Relaxed structures from a DFT study of the gas-phase reaction Hf(CH3O)(MeCp)2(CH3) + Si(NH2)4 → Hf(MeCp)2(CH3)(NH2) + Si(NH2)3(OCH3); second reactant: a molecular model of an amino group, surface modeled: silicon nitride

They can include metastable forms and fragments. Learned potentials proposed many of the starting structures.

A free molecule (13 C, 19 H, 1 Hf and 1 N atoms, singlet), relaxed in ωB97X-D3(BJ):
34
pbc="F F F"
Hf -0.432 0.259 -0.209
C -2.078 1.635 -0.958
H -1.988 1.794 -2.047
H -3.098 1.254 -0.771
H -2.012 2.63 -0.484
C 2.056 -1.964 -1.39
H 2.43 -2.079 -0.361
H 2.597 -1.125 -1.85
H 2.309 -2.882 -1.945
C 0.571 -1.729 -1.405
C -0.167 -0.998 -2.378
H 0.257 -0.469 -3.231
C -1.543 -1.071 -2.05
H -2.358 -0.605 -2.599
C -1.667 -1.825 -0.86
H -2.598 -2.052 -0.34
C -0.363 -2.236 -0.469
H -0.117 -2.846 0.399
C 2.174 1.297 2.063
H 2.324 2.307 1.654
H 2.822 0.604 1.508
H 2.507 1.316 3.114
C 0.732 0.885 1.985
C -0.387 1.742 1.846
H -0.344 2.822 1.701
C -1.571 0.959 1.924
H -2.59 1.334 1.848
C -1.188 -0.388 2.087
H -1.86 -1.242 2.173
C 0.235 -0.44 2.098
H 0.848 -1.333 2.225
N 1.208 1.266 -0.937
H 1.686 2.029 -0.48
H 1.604 1.152 -1.859

The products' complex (14 C, 28 H, 1 Hf, 4 N, 1 O and 1 Si atoms, singlet), relaxed in ωB97X-D3(BJ):
49
pbc="F F F"
Hf -0.46 -0.949 1.077
C -2.034 0.6 0.51
H -1.887 0.941 -0.529
H -1.978 1.497 1.152
H -3.069 0.219 0.583
C 2.193 -2.39 -0.843
H 2.557 -1.423 -1.216
H 2.701 -2.602 0.11
H 2.488 -3.167 -1.567
C 0.7 -2.374 -0.679
C -0.061 -3.239 0.149
H 0.347 -4.017 0.793
C -1.442 -2.954 -0.053
H -2.279 -3.462 0.427
C -1.532 -1.902 -0.99
H -2.45 -1.438 -1.345
C -0.213 -1.529 -1.362
H 0.058 -0.73 -2.054
C -0.169 1.466 3.669
H -0.367 1.736 4.72
H 0.884 1.705 3.459
H -0.795 2.109 3.033
C -0.459 0.011 3.429
C 0.483 -1.05 3.419
H 1.561 -0.942 3.54
C -0.205 -2.265 3.19
H 0.246 -3.255 3.137
C -1.588 -1.964 3.069
H -2.39 -2.681 2.899
C -1.741 -0.565 3.219
H -2.68 -0.016 3.171
C -1.092 1.406 -3.756
H -1.751 1.454 -2.871
H -1.418 0.565 -4.388
H -1.209 2.344 -4.326
O 0.254 1.191 -3.379
N 0.424 2.743 -0.941
H -0.342 3.397 -0.9
H 0.388 2.059 -0.193
Si 1.074 2.276 -2.44
N 1.226 0.203 0.81
H 1.716 0.718 1.527
H 1.733 0.309 -0.061
N 1.145 3.726 -3.359
H 1.47 4.582 -2.936
H 1.352 3.697 -4.345
N 2.5 1.366 -2.094
H 3.269 1.84 -1.643
H 2.841 0.754 -2.822

An intermediate (14 C, 28 H, 1 Hf, 4 N, 1 O and 1 Si atoms, singlet), relaxed in ωB97X-D3(BJ):
49
pbc="F F F"
Hf 0.577 0.665 0.418
C 2.12 -0.634 1.567
H 2.874 -0.044 2.118
H 2.684 -1.303 0.892
H 1.634 -1.288 2.312
C 2.611 -0.916 -2.074
H 1.737 -1.41 -2.527
H 3.024 -1.569 -1.291
H 3.383 -0.813 -2.854
C 2.232 0.429 -1.519
C 1.187 1.257 -1.987
H 0.488 0.983 -2.773
C 1.165 2.45 -1.229
H 0.477 3.285 -1.359
C 2.251 2.389 -0.309
H 2.543 3.166 0.394
C 2.901 1.151 -0.488
H 3.77 0.8 0.065
C -1.258 -0.838 3.099
H -1.949 -1.323 2.392
H -1.788 -0.713 4.058
H -0.406 -1.51 3.283
C -0.797 0.491 2.567
C 0.409 1.172 2.902
H 1.179 0.798 3.573
C 0.434 2.406 2.221
H 1.219 3.156 2.291
C -0.761 2.506 1.452
H -1.056 3.349 0.828
C -1.521 1.34 1.7
H -2.487 1.101 1.263
C -2.032 1.229 -1.517
H -2.462 1.95 -0.799
H -2.866 0.717 -2.027
H -1.48 1.814 -2.276
O -1.204 0.297 -0.878
N -2.955 -1.416 -0.184
H -3.364 -0.521 0.014
H -3.654 -2.134 -0.292
Si -1.467 -1.603 -1.057
N -1.653 -3.38 -1.18
H -1.897 -3.885 -0.339
H -0.932 -3.895 -1.666
N -1.087 -1.436 -2.742
H -1.406 -2.161 -3.364
H -1.031 -0.546 -3.204
N 0.007 -1.522 0.025
H 0.781 -2.027 -0.396
H -0.171 -2.012 0.896
